Relaxed surfaces of ZnHf4N3 (P63/mmc)

Miller indices refer to the conventional cell with roughly a = 3.2 Å, c = 24.3 Å. A slab's termination, or an adsorbate's site, needn't be the most stable one. Unless it was free, the lattice is the bulk crystal's, which may come from another functional.

A (0001) slab (8 Hf, 6 N and 2 Zn atoms), relaxed in RPBE with the first 11 atoms held:
16
Lattice="3.2427 0 0 -1.6213 2.8082 0 0 0 37.3984" pbc="T T F"
N 0 0 11.402
Hf 1.621 0.936 12.763
N 0 1.872 14.03
Hf 0 0 15.303
Zn 1.621 0.936 17.567
Hf 0 0 19.831
N 0 1.872 21.104
Hf 1.621 0.936 22.372
N 0 0 23.733
Hf 0 1.872 25.094
N 1.621 0.936 26.362
Hf 0 0 7.485
N 1.621 0.936 8.797
Hf 0 1.872 10.037
Hf 0 0 27.659
Zn 0 1.872 29.846

A (0001) slab with H added as an adsorbate (1 H, 24 Hf, 18 N and 6 Zn atoms), relaxed in RPBE with the first 39 atoms held:
49
Lattice="0 5.6165 0 -4.864 2.8082 0 0 0 37.3984" pbc="T T F"
Zn -3.243 1.872 6.303
Zn 0 1.872 6.303
Zn -1.621 4.68 6.303
Hf 0 0 8.489
Hf -1.621 2.808 8.489
Hf -3.243 5.616 8.489
N -1.621 0.936 9.787
N -3.243 3.744 9.787
N 0 3.744 9.787
Hf -3.243 1.872 11.055
Hf 0 1.872 11.055
Hf -1.621 4.68 11.055
N 0 0 12.416
N -1.621 2.808 12.416
N -3.243 5.616 12.416
Hf -1.621 0.936 13.776
Hf -3.243 3.744 13.776
Hf 0 3.744 13.776
N -3.243 1.872 15.044
N 0 1.872 15.044
N -1.621 4.68 15.044
Hf 0 0 16.317
Hf -1.621 2.808 16.317
Hf -3.243 5.616 16.317
Zn -1.621 0.936 18.581
Zn -3.243 3.744 18.581
Zn 0 3.744 18.581
Hf 0 0 20.845
Hf -1.621 2.808 20.845
Hf -3.243 5.616 20.845
N -3.243 1.872 22.118
N 0 1.872 22.118
N -1.621 4.68 22.118
Hf -1.621 0.936 23.386
Hf -3.243 3.744 23.386
Hf 0 3.744 23.386
N 0 0 24.747
N -1.621 2.808 24.747
N -3.243 5.616 24.747
Hf -3.243 1.872 26.115
Hf 0 1.872 26.115
Hf -1.621 4.68 26.094
N -3.221 3.757 27.363
N -0.022 3.757 27.364
N -1.621 6.527 27.363
Hf -4.858 2.812 28.648
Hf -1.622 2.802 28.648
Hf -3.249 5.62 28.648
H -1.622 4.681 29.612

A (0001) slab with H added as an adsorbate (1 H, 24 Hf, 18 N and 6 Zn atoms), relaxed in RPBE with the first 39 atoms held:
49
Lattice="0 5.6165 0 -4.864 2.8082 0 0 0 37.3984" pbc="T T F"
Zn -3.243 1.872 6.303
Zn 0 1.872 6.303
Zn -1.621 4.68 6.303
Hf 0 0 8.489
Hf -1.621 2.808 8.489
Hf -3.243 5.616 8.489
N -1.621 0.936 9.787
N -3.243 3.744 9.787
N 0 3.744 9.787
Hf -3.243 1.872 11.055
Hf 0 1.872 11.055
Hf -1.621 4.68 11.055
N 0 0 12.416
N -1.621 2.808 12.416
N -3.243 5.616 12.416
Hf -1.621 0.936 13.776
Hf -3.243 3.744 13.776
Hf 0 3.744 13.776
N -3.243 1.872 15.044
N 0 1.872 15.044
N -1.621 4.68 15.044
Hf 0 0 16.317
Hf -1.621 2.808 16.317
Hf -3.243 5.616 16.317
Zn -1.621 0.936 18.581
Zn -3.243 3.744 18.581
Zn 0 3.744 18.581
Hf 0 0 20.845
Hf -1.621 2.808 20.845
Hf -3.243 5.616 20.845
N -3.243 1.872 22.118
N 0 1.872 22.118
N -1.621 4.68 22.118
Hf -1.621 0.936 23.386
Hf -3.243 3.744 23.386
Hf 0 3.744 23.386
N 0 0 24.747
N -1.621 2.808 24.747
N -3.243 5.616 24.747
Hf -3.249 1.876 26.099
Hf -4.857 4.684 26.099
Hf -1.621 4.673 26.099
N -1.621 0.936 27.31
N -3.243 3.744 27.365
N 0 3.744 27.365
Hf -0.026 0.015 28.661
Hf -1.621 2.778 28.661
Hf -3.217 5.631 28.661
H -1.621 0.936 29.789

A (0001) slab with OH added as an adsorbate (1 H, 24 Hf, 18 N, 1 O and 6 Zn atoms), relaxed in RPBE with the first 39 atoms held:
50
Lattice="0 5.6165 0 -4.864 2.8082 0 0 0 37.3984" pbc="T T F"
Zn -3.243 1.872 6.303
Zn 0 1.872 6.303
Zn -1.621 4.68 6.303
Hf 0 0 8.489
Hf -1.621 2.808 8.489
Hf -3.243 5.616 8.489
N -1.621 0.936 9.787
N -3.243 3.744 9.787
N 0 3.744 9.787
Hf -3.243 1.872 11.055
Hf 0 1.872 11.055
Hf -1.621 4.68 11.055
N 0 0 12.416
N -1.621 2.808 12.416
N -3.243 5.616 12.416
Hf -1.621 0.936 13.776
Hf -3.243 3.744 13.776
Hf 0 3.744 13.776
N -3.243 1.872 15.044
N 0 1.872 15.044
N -1.621 4.68 15.044
Hf 0 0 16.317
Hf -1.621 2.808 16.317
Hf -3.243 5.616 16.317
Zn -1.621 0.936 18.581
Zn -3.243 3.744 18.581
Zn 0 3.744 18.581
Hf 0 0 20.845
Hf -1.621 2.808 20.845
Hf -3.243 5.616 20.845
N -3.243 1.872 22.118
N 0 1.872 22.118
N -1.621 4.68 22.118
Hf -1.621 0.936 23.386
Hf -3.243 3.744 23.386
Hf 0 3.744 23.386
N 0 0 24.747
N -1.621 2.808 24.747
N -3.243 5.616 24.747
Hf -3.243 1.872 26.1
Hf 0 1.872 26.106
Hf -1.621 4.681 26.1
N -1.612 0.942 27.374
N -3.252 3.75 27.374
N 0 3.733 27.374
Hf -1.626 2.811 28.641
Hf -3.238 5.619 28.64
Hf 0 5.611 28.641
O 0 1.871 29.94
H -4.86 4.683 30.91

A (10-10) slab (24 Hf, 18 N and 6 Zn atoms), relaxed in RPBE with the first 32 atoms held:
48
Lattice="3.2427 0 0 0 24.6622 0 0 0 28.1051" pbc="T T F"
N 0 0 11.244
N 0 12.331 11.244
Hf 0 16.233 11.244
Hf 0 20.761 11.244
Hf 1.621 1.361 12.18
Hf 1.621 10.97 12.18
N 1.621 14.96 12.18
N 1.621 22.033 12.18
N 0 2.629 13.116
N 0 9.702 13.116
Hf 0 13.692 13.116
Zn 0 18.497 13.116
Hf 0 23.301 13.116
N 1.621 0 14.053
Hf 1.621 3.902 14.053
Hf 1.621 8.429 14.053
N 1.621 12.331 14.053
Hf 1.621 16.233 14.053
Hf 1.621 20.761 14.053
Hf 0 1.361 14.989
Zn 0 6.166 14.989
Hf 0 10.97 14.989
N 0 14.96 14.989
N 0 22.033 14.989
N 1.621 2.629 15.925
N 1.621 9.702 15.925
Hf 1.621 13.692 15.925
Hf 1.621 23.301 15.925
N 0 0 16.861
Hf 0 3.902 16.861
Hf 0 8.429 16.861
N 0 12.331 16.861
Hf 1.621 16.161 8.628
Hf 1.621 20.832 8.628
Zn 0 18.497 8.772
N 0 14.823 9.314
N 0 22.17 9.314
Hf 1.621 13.694 10.422
Hf 1.621 23.299 10.422
Zn 1.621 18.497 10.879
Zn 1.621 6.166 17.226
Hf 1.621 1.363 17.684
Hf 1.621 10.968 17.684
N 0 2.492 18.791
N 0 9.839 18.791
Zn 0 6.166 19.333
Hf 1.621 3.83 19.477
Hf 1.621 8.501 19.477

A (10-10) slab with H added as an adsorbate (1 H, 48 Hf, 36 N and 12 Zn atoms), relaxed in RPBE with the first 80 atoms held:
97
Lattice="6.4854 0 0 0 24.6622 0 0 0 28.1051" pbc="T T F"
Hf 1.621 16.161 7.378
Hf 4.864 16.161 7.378
Hf 1.621 20.832 7.378
Hf 4.864 20.832 7.378
Zn 0 18.497 7.522
Zn 3.243 18.497 7.522
N 0 14.823 8.064
N 3.243 14.823 8.064
N 0 22.17 8.064
N 3.243 22.17 8.064
Hf 1.621 13.694 9.172
Hf 4.864 13.694 9.172
Hf 1.621 23.299 9.172
Hf 4.864 23.299 9.172
Zn 1.621 18.497 9.629
Zn 4.864 18.497 9.629
N 0 0 9.994
N 3.243 0 9.994
N 0 12.331 9.994
N 3.243 12.331 9.994
Hf 0 16.233 9.994
Hf 3.243 16.233 9.994
Hf 0 20.761 9.994
Hf 3.243 20.761 9.994
Hf 1.621 1.361 10.93
Hf 4.864 1.361 10.93
Hf 1.621 10.97 10.93
Hf 4.864 10.97 10.93
N 1.621 14.96 10.93
N 4.864 14.96 10.93
N 1.621 22.033 10.93
N 4.864 22.033 10.93
N 0 2.629 11.866
N 3.243 2.629 11.866
N 0 9.702 11.866
N 3.243 9.702 11.866
Hf 0 13.692 11.866
Hf 3.243 13.692 11.866
Zn 0 18.497 11.866
Zn 3.243 18.497 11.866
Hf 0 23.301 11.866
Hf 3.243 23.301 11.866
N 1.621 0 12.803
N 4.864 0 12.803
Hf 1.621 3.902 12.803
Hf 4.864 3.902 12.803
Hf 1.621 8.429 12.803
Hf 4.864 8.429 12.803
N 1.621 12.331 12.803
N 4.864 12.331 12.803
Hf 1.621 16.233 12.803
Hf 4.864 16.233 12.803
Hf 1.621 20.761 12.803
Hf 4.864 20.761 12.803
Hf 0 1.361 13.739
Hf 3.243 1.361 13.739
Zn 0 6.166 13.739
Zn 3.243 6.166 13.739
Hf 0 10.97 13.739
Hf 3.243 10.97 13.739
N 0 14.96 13.739
N 3.243 14.96 13.739
N 0 22.033 13.739
N 3.243 22.033 13.739
N 1.621 2.629 14.675
N 4.864 2.629 14.675
N 1.621 9.702 14.675
N 4.864 9.702 14.675
Hf 1.621 13.692 14.675
Hf 4.864 13.692 14.675
Hf 1.621 23.301 14.675
Hf 4.864 23.301 14.675
N 0 0 15.611
N 3.243 0 15.611
Hf 0 3.902 15.611
Hf 3.243 3.902 15.611
Hf 0 8.429 15.611
Hf 3.243 8.429 15.611
N 0 12.331 15.611
N 3.243 12.331 15.611
Zn 1.655 6.16 15.949
Zn 4.831 6.161 15.938
Hf 1.626 1.362 16.423
Hf 4.86 1.362 16.423
Hf 1.621 10.971 16.43
Hf 4.864 10.971 16.429
N 0 2.459 17.47
N 3.243 2.513 17.538
N 0 9.848 17.539
N 3.242 9.843 17.545
Zn 6.48 6.189 17.945
Zn 3.248 6.14 18.102
Hf 1.616 8.508 18.223
Hf 4.869 8.511 18.225
Hf 1.565 3.799 18.286
Hf 4.921 3.796 18.287
H 0.001 3.9 19.61

A (10-10) slab with OH added as an adsorbate (1 H, 48 Hf, 36 N, 1 O and 12 Zn atoms), relaxed in RPBE with the first 80 atoms held:
98
Lattice="6.4854 0 0 0 24.6622 0 0 0 28.1051" pbc="T T F"
Hf 1.621 16.161 7.378
Hf 4.864 16.161 7.378
Hf 1.621 20.832 7.378
Hf 4.864 20.832 7.378
Zn 0 18.497 7.522
Zn 3.243 18.497 7.522
N 0 14.823 8.064
N 3.243 14.823 8.064
N 0 22.17 8.064
N 3.243 22.17 8.064
Hf 1.621 13.694 9.172
Hf 4.864 13.694 9.172
Hf 1.621 23.299 9.172
Hf 4.864 23.299 9.172
Zn 1.621 18.497 9.629
Zn 4.864 18.497 9.629
N 0 0 9.994
N 3.243 0 9.994
N 0 12.331 9.994
N 3.243 12.331 9.994
Hf 0 16.233 9.994
Hf 3.243 16.233 9.994
Hf 0 20.761 9.994
Hf 3.243 20.761 9.994
Hf 1.621 1.361 10.93
Hf 4.864 1.361 10.93
Hf 1.621 10.97 10.93
Hf 4.864 10.97 10.93
N 1.621 14.96 10.93
N 4.864 14.96 10.93
N 1.621 22.033 10.93
N 4.864 22.033 10.93
N 0 2.629 11.866
N 3.243 2.629 11.866
N 0 9.702 11.866
N 3.243 9.702 11.866
Hf 0 13.692 11.866
Hf 3.243 13.692 11.866
Zn 0 18.497 11.866
Zn 3.243 18.497 11.866
Hf 0 23.301 11.866
Hf 3.243 23.301 11.866
N 1.621 0 12.803
N 4.864 0 12.803
Hf 1.621 3.902 12.803
Hf 4.864 3.902 12.803
Hf 1.621 8.429 12.803
Hf 4.864 8.429 12.803
N 1.621 12.331 12.803
N 4.864 12.331 12.803
Hf 1.621 16.233 12.803
Hf 4.864 16.233 12.803
Hf 1.621 20.761 12.803
Hf 4.864 20.761 12.803
Hf 0 1.361 13.739
Hf 3.243 1.361 13.739
Zn 0 6.166 13.739
Zn 3.243 6.166 13.739
Hf 0 10.97 13.739
Hf 3.243 10.97 13.739
N 0 14.96 13.739
N 3.243 14.96 13.739
N 0 22.033 13.739
N 3.243 22.033 13.739
N 1.621 2.629 14.675
N 4.864 2.629 14.675
N 1.621 9.702 14.675
N 4.864 9.702 14.675
Hf 1.621 13.692 14.675
Hf 4.864 13.692 14.675
Hf 1.621 23.301 14.675
Hf 4.864 23.301 14.675
N 0 0 15.611
N 3.243 0 15.611
Hf 0 3.902 15.611
Hf 3.243 3.902 15.611
Hf 0 8.429 15.611
Hf 3.243 8.429 15.611
N 0 12.331 15.611
N 3.243 12.331 15.611
Zn 1.662 6.155 15.91
Zn 4.823 6.156 15.924
Hf 1.627 1.365 16.424
Hf 4.859 1.365 16.423
Hf 1.621 10.971 16.431
Hf 4.864 10.971 16.43
N 0.001 2.466 17.452
N 3.243 2.516 17.542
N 0 9.844 17.539
N 3.243 9.842 17.547
Zn 0.006 6.205 17.884
Zn 3.236 6.13 18.096
Hf 1.615 8.513 18.229
Hf 4.87 8.508 18.225
Hf 1.578 3.789 18.319
Hf 4.909 3.796 18.312
O 6.481 3.682 19.867
H 6.474 4.385 20.538

A (10-10) slab with OH added as an adsorbate (1 H, 48 Hf, 36 N, 1 O and 12 Zn atoms), relaxed in RPBE with the first 80 atoms held:
98
Lattice="6.4854 0 0 0 24.6622 0 0 0 28.1051" pbc="T T F"
Hf 1.621 16.161 7.378
Hf 4.864 16.161 7.378
Hf 1.621 20.832 7.378
Hf 4.864 20.832 7.378
Zn 0 18.497 7.522
Zn 3.243 18.497 7.522
N 0 14.823 8.064
N 3.243 14.823 8.064
N 0 22.17 8.064
N 3.243 22.17 8.064
Hf 1.621 13.694 9.172
Hf 4.864 13.694 9.172
Hf 1.621 23.299 9.172
Hf 4.864 23.299 9.172
Zn 1.621 18.497 9.629
Zn 4.864 18.497 9.629
N 0 0 9.994
N 3.243 0 9.994
N 0 12.331 9.994
N 3.243 12.331 9.994
Hf 0 16.233 9.994
Hf 3.243 16.233 9.994
Hf 0 20.761 9.994
Hf 3.243 20.761 9.994
Hf 1.621 1.361 10.93
Hf 4.864 1.361 10.93
Hf 1.621 10.97 10.93
Hf 4.864 10.97 10.93
N 1.621 14.96 10.93
N 4.864 14.96 10.93
N 1.621 22.033 10.93
N 4.864 22.033 10.93
N 0 2.629 11.866
N 3.243 2.629 11.866
N 0 9.702 11.866
N 3.243 9.702 11.866
Hf 0 13.692 11.866
Hf 3.243 13.692 11.866
Zn 0 18.497 11.866
Zn 3.243 18.497 11.866
Hf 0 23.301 11.866
Hf 3.243 23.301 11.866
N 1.621 0 12.803
N 4.864 0 12.803
Hf 1.621 3.902 12.803
Hf 4.864 3.902 12.803
Hf 1.621 8.429 12.803
Hf 4.864 8.429 12.803
N 1.621 12.331 12.803
N 4.864 12.331 12.803
Hf 1.621 16.233 12.803
Hf 4.864 16.233 12.803
Hf 1.621 20.761 12.803
Hf 4.864 20.761 12.803
Hf 0 1.361 13.739
Hf 3.243 1.361 13.739
Zn 0 6.166 13.739
Zn 3.243 6.166 13.739
Hf 0 10.97 13.739
Hf 3.243 10.97 13.739
N 0 14.96 13.739
N 3.243 14.96 13.739
N 0 22.033 13.739
N 3.243 22.033 13.739
N 1.621 2.629 14.675
N 4.864 2.629 14.675
N 1.621 9.702 14.675
N 4.864 9.702 14.675
Hf 1.621 13.692 14.675
Hf 4.864 13.692 14.675
Hf 1.621 23.301 14.675
Hf 4.864 23.301 14.675
N 0 0 15.611
N 3.243 0 15.611
Hf 0 3.902 15.611
Hf 3.243 3.902 15.611
Hf 0 8.429 15.611
Hf 3.243 8.429 15.611
N 0 12.331 15.611
N 3.243 12.331 15.611
Zn 1.622 6.15 15.843
Zn 4.864 6.169 16.038
Hf 1.621 1.363 16.42
Hf 4.864 1.363 16.429
Hf 1.621 10.978 16.423
Hf 4.864 10.961 16.441
N 3.246 2.504 17.516
N 6.483 2.504 17.516
N 3.251 9.839 17.544
N 6.477 9.839 17.544
Zn 0.133 6.137 18.021
Zn 3.11 6.137 18.022
Hf 4.864 3.877 18.175
Hf 4.864 8.453 18.207
Hf 1.621 8.551 18.243
Hf 1.621 3.677 18.486
O 1.61 3.261 20.409
H 1.606 3.65 21.291

A (0001) slab with H added as an adsorbate (1 H, 32 Hf, 24 N and 8 Zn atoms), relaxed in RPBE with the first 32 atoms held:
65
Lattice="6.4854 0 0 -3.2427 5.6165 0 0 0 37.3984" pbc="T T F"
Zn 0 1.872 6.303
Zn 3.243 1.872 6.303
Zn -1.621 4.68 6.303
Zn 1.621 4.68 6.303
Hf 0 0 8.489
Hf 3.243 0 8.489
Hf -1.621 2.808 8.489
Hf 1.621 2.808 8.489
N 1.621 0.936 9.787
N 4.864 0.936 9.787
N 0 3.744 9.787
N 3.243 3.744 9.787
Hf 0 1.872 11.055
Hf 3.243 1.872 11.055
Hf -1.621 4.68 11.055
Hf 1.621 4.68 11.055
N 0 0 12.416
N 3.243 0 12.416
N -1.621 2.808 12.416
N 1.621 2.808 12.416
Hf 1.621 0.936 13.776
Hf 4.864 0.936 13.776
Hf 0 3.744 13.776
Hf 3.243 3.744 13.776
N 0 1.872 15.044
N 3.243 1.872 15.044
N -1.621 4.68 15.044
N 1.621 4.68 15.044
Hf 0 0 16.317
Hf 3.243 0 16.317
Hf -1.621 2.808 16.317
Hf 1.621 2.808 16.317
Zn 1.619 0.937 18.584
Zn 4.866 0.937 18.584
Zn 0 3.742 18.584
Zn 3.243 3.744 18.585
Hf 0 0 20.851
Hf 3.243 0 20.85
Hf -1.621 2.808 20.851
Hf 1.621 2.808 20.851
N 0 1.872 22.127
N 3.243 1.873 22.124
N -1.622 4.68 22.124
N 1.622 4.68 22.124
Hf 1.623 0.935 23.388
Hf 4.862 0.935 23.388
Hf 0 3.747 23.388
Hf 3.243 3.744 23.388
N 3.243 0 24.758
N -1.622 2.809 24.758
N 1.622 2.809 24.758
N -3.243 5.616 24.758
Hf 0 1.872 26.107
Hf 3.243 1.875 26.12
Hf -1.624 4.679 26.12
Hf 1.624 4.679 26.12
N 1.613 0.941 27.373
N 4.873 0.941 27.373
N 0 3.734 27.373
N 3.243 3.744 27.356
Hf 3.243 0 28.67
Hf 1.635 2.816 28.665
Hf 4.851 2.816 28.665
Hf 3.243 5.601 28.665
H 0 1.872 29.613

A (0001) slab with H added as an adsorbate (1 H, 32 Hf, 24 N and 8 Zn atoms), relaxed in RPBE with the first 32 atoms held:
65
Lattice="6.4854 0 0 -3.2427 5.6165 0 0 0 37.3984" pbc="T T F"
Zn 0 1.872 6.303
Zn 3.243 1.872 6.303
Zn -1.621 4.68 6.303
Zn 1.621 4.68 6.303
Hf 0 0 8.489
Hf 3.243 0 8.489
Hf -1.621 2.808 8.489
Hf 1.621 2.808 8.489
N 1.621 0.936 9.787
N 4.864 0.936 9.787
N 0 3.744 9.787
N 3.243 3.744 9.787
Hf 0 1.872 11.055
Hf 3.243 1.872 11.055
Hf -1.621 4.68 11.055
Hf 1.621 4.68 11.055
N 0 0 12.416
N 3.243 0 12.416
N -1.621 2.808 12.416
N 1.621 2.808 12.416
Hf 1.621 0.936 13.776
Hf 4.864 0.936 13.776
Hf 0 3.744 13.776
Hf 3.243 3.744 13.776
N 0 1.872 15.044
N 3.243 1.872 15.044
N -1.621 4.68 15.044
N 1.621 4.68 15.044
Hf 0 0 16.317
Hf 3.243 0 16.317
Hf -1.621 2.808 16.317
Hf 1.621 2.808 16.317
Zn 1.622 0.937 18.584
Zn 4.863 0.937 18.584
Zn 0 3.744 18.586
Zn 3.243 3.743 18.584
Hf 0 0 20.851
Hf 3.243 0.002 20.852
Hf 1.623 2.807 20.852
Hf 4.862 2.807 20.852
N 0 1.873 22.125
N 3.243 1.872 22.129
N -1.62 4.68 22.125
N 1.62 4.68 22.125
Hf 1.621 0.936 23.39
Hf 4.865 0.936 23.39
Hf 0 3.744 23.391
Hf 3.243 3.745 23.39
N 0 0 24.757
N -1.619 2.81 24.763
N 1.619 2.81 24.763
N 0 5.614 24.763
Hf 0 1.865 26.12
Hf 3.243 1.872 26.116
Hf -1.628 4.684 26.12
Hf 1.628 4.684 26.12
N 0 3.744 27.336
N 1.632 0.942 27.371
N 4.853 0.942 27.371
N 3.243 3.732 27.371
Hf 0 0 28.656
Hf -1.607 2.817 28.691
Hf 1.607 2.817 28.691
Hf 0 5.6 28.691
H 0 3.744 29.813
